Relaxed structures from a DFT study of Al at the Σ3 (112)[1-10] symmetric tilt grain boundary (coherent twin) in bcc Mo

They can include metastable forms and reference structures, such as a clean host or a free molecule. Learned potentials proposed many of the starting structures, and made any amorphous part.

A bicrystal and its third vector (Mo120), relaxed in r2SCAN:
120
Lattice="8.9117 0 0 4.4559 8.186 0 0 0 25.8748" pbc="T T T"
Mo 2.228 0.472 0
Mo 6.684 0.472 0
Mo 2.228 3.2 0
Mo 6.684 3.2 0
Mo 6.684 5.929 0
Mo 11.14 5.929 0
Mo 4.456 2.272 1.363
Mo 8.912 2.272 1.363
Mo 4.456 5.001 1.363
Mo 8.912 5.001 1.363
Mo 4.456 7.73 1.363
Mo 8.912 7.73 1.363
Mo 2.228 1.375 2.613
Mo 6.684 1.375 2.613
Mo 6.684 4.104 2.613
Mo 11.14 4.104 2.613
Mo 6.684 6.833 2.613
Mo 11.14 6.833 2.613
Mo 4.456 0.449 3.897
Mo 8.912 0.449 3.897
Mo 4.456 3.178 3.897
Mo 8.912 3.178 3.897
Mo 4.456 5.906 3.897
Mo 8.912 5.906 3.897
Mo 2.228 2.27 5.176
Mo 6.684 2.27 5.176
Mo 6.684 4.999 5.176
Mo 11.14 4.999 5.176
Mo 6.684 7.728 5.176
Mo 11.14 7.728 5.176
Mo 4.456 1.364 6.469
Mo 8.912 1.364 6.469
Mo 4.456 4.093 6.469
Mo 8.912 4.093 6.469
Mo 4.456 6.822 6.469
Mo 8.912 6.822 6.469
Mo 2.228 0.458 7.761
Mo 6.684 0.458 7.761
Mo 2.228 3.187 7.761
Mo 6.684 3.187 7.761
Mo 6.684 5.916 7.761
Mo 11.14 5.916 7.761
Mo 4.456 2.28 9.04
Mo 8.912 2.28 9.04
Mo 4.456 5.008 9.04
Mo 8.912 5.008 9.04
Mo 4.456 7.737 9.04
Mo 8.912 7.737 9.04
Mo 2.228 1.353 10.325
Mo 6.684 1.353 10.325
Mo 2.228 4.082 10.325
Mo 6.684 4.082 10.325
Mo 6.684 6.811 10.325
Mo 11.14 6.811 10.325
Mo 4.456 0.456 11.574
Mo 8.912 0.456 11.574
Mo 4.456 3.185 11.574
Mo 8.912 3.185 11.574
Mo 4.456 5.914 11.574
Mo 8.912 5.914 11.574
Mo 2.228 2.257 12.937
Mo 6.684 2.257 12.937
Mo 6.684 4.986 12.937
Mo 11.14 4.986 12.937
Mo 6.684 7.714 12.937
Mo 11.14 7.714 12.937
Mo 4.456 0.456 14.3
Mo 8.912 0.456 14.3
Mo 4.456 3.185 14.3
Mo 8.912 3.185 14.3
Mo 4.456 5.914 14.3
Mo 8.912 5.914 14.3
Mo 2.228 1.353 15.55
Mo 6.684 1.353 15.55
Mo 2.228 4.082 15.55
Mo 6.684 4.082 15.55
Mo 6.684 6.811 15.55
Mo 11.14 6.811 15.55
Mo 4.456 2.28 16.835
Mo 8.912 2.28 16.835
Mo 4.456 5.008 16.835
Mo 8.912 5.008 16.835
Mo 4.456 7.737 16.835
Mo 8.912 7.737 16.835
Mo 2.228 0.458 18.114
Mo 6.684 0.458 18.114
Mo 2.228 3.187 18.114
Mo 6.684 3.187 18.114
Mo 6.684 5.916 18.114
Mo 11.14 5.916 18.114
Mo 4.456 1.364 19.406
Mo 8.912 1.364 19.406
Mo 4.456 4.093 19.406
Mo 8.912 4.093 19.406
Mo 4.456 6.822 19.406
Mo 8.912 6.822 19.406
Mo 2.228 2.27 20.698
Mo 6.684 2.27 20.698
Mo 6.684 4.999 20.698
Mo 11.14 4.999 20.698
Mo 6.684 7.728 20.698
Mo 11.14 7.728 20.698
Mo 4.456 0.449 21.977
Mo 8.912 0.449 21.977
Mo 4.456 3.178 21.977
Mo 8.912 3.178 21.977
Mo 4.456 5.906 21.977
Mo 8.912 5.906 21.977
Mo 2.228 1.375 23.262
Mo 6.684 1.375 23.262
Mo 6.684 4.104 23.262
Mo 11.14 4.104 23.262
Mo 6.684 6.833 23.262
Mo 11.14 6.833 23.262
Mo 4.456 2.272 24.512
Mo 8.912 2.272 24.512
Mo 4.456 5.001 24.512
Mo 8.912 5.001 24.512
Mo 4.456 7.73 24.512
Mo 8.912 7.73 24.512

A bicrystal and its third vector (Mo60), relaxed in r2SCAN:
60
Lattice="4.4559 2.7287 0 -4.4559 5.4573 0 0 0 25.8681" pbc="T T T"
Mo -2.223 3.205 0
Mo 2.233 3.205 0
Mo -2.223 5.933 0
Mo 0.004 2.28 1.363
Mo 0.004 5.009 1.363
Mo 0.004 7.738 1.363
Mo 2.232 1.382 2.613
Mo -2.224 4.111 2.613
Mo 2.232 4.111 2.613
Mo 0.002 0.454 3.896
Mo 0.002 3.183 3.896
Mo 0.002 5.911 3.896
Mo 2.229 2.273 5.174
Mo -2.227 5.002 5.174
Mo 2.229 5.002 5.174
Mo 0 1.364 6.467
Mo 0 4.093 6.467
Mo 0 6.822 6.467
Mo -2.229 3.184 7.76
Mo 2.227 3.184 7.76
Mo -2.229 5.913 7.76
Mo -0.002 2.275 9.038
Mo -0.002 5.003 9.038
Mo -0.002 7.732 9.038
Mo -2.232 4.075 10.322
Mo 2.224 4.075 10.322
Mo -2.232 6.804 10.322
Mo -0.004 0.448 11.572
Mo -0.004 3.177 11.572
Mo -0.004 5.906 11.572
Mo 2.223 2.253 12.934
Mo -2.233 4.981 12.934
Mo 2.223 4.981 12.934
Mo -0.004 0.448 14.297
Mo -0.004 3.177 14.297
Mo -0.004 5.906 14.297
Mo -2.232 4.075 15.547
Mo 2.224 4.075 15.547
Mo -2.232 6.804 15.547
Mo -0.002 2.275 16.83
Mo -0.002 5.003 16.83
Mo -0.002 7.732 16.83
Mo -2.229 3.184 18.109
Mo 2.227 3.184 18.109
Mo -2.229 5.913 18.109
Mo 0 1.364 19.401
Mo 0 4.093 19.401
Mo 0 6.822 19.401
Mo 2.229 2.273 20.694
Mo -2.227 5.002 20.694
Mo 2.229 5.002 20.694
Mo 0.002 0.454 21.972
Mo 0.002 3.183 21.972
Mo 0.002 5.911 21.972
Mo 2.232 1.382 23.256
Mo -2.224 4.111 23.256
Mo 2.232 4.111 23.256
Mo 0.004 2.28 24.506
Mo 0.004 5.009 24.506
Mo 0.004 7.738 24.506

A bicrystal and its third vector (Mo20), relaxed in r2SCAN:
{"group": "Pmma", "cell": {"a": 25.875, "b": 4.456, "c": 2.729}, "sites": [["Mo", "2c", 0, 0, 0.5], ["Mo", "2f", 0.25, 0.5, 0.1732], ["Mo", "4i", 0.0994, 0, 0.164], ["Mo", "4i", 0.1974, 0, 0.8326], ["Mo", "4j", 0.0499, 0.5, 0.832], ["Mo", "4j", 0.149, 0.5, 0.5033]]}
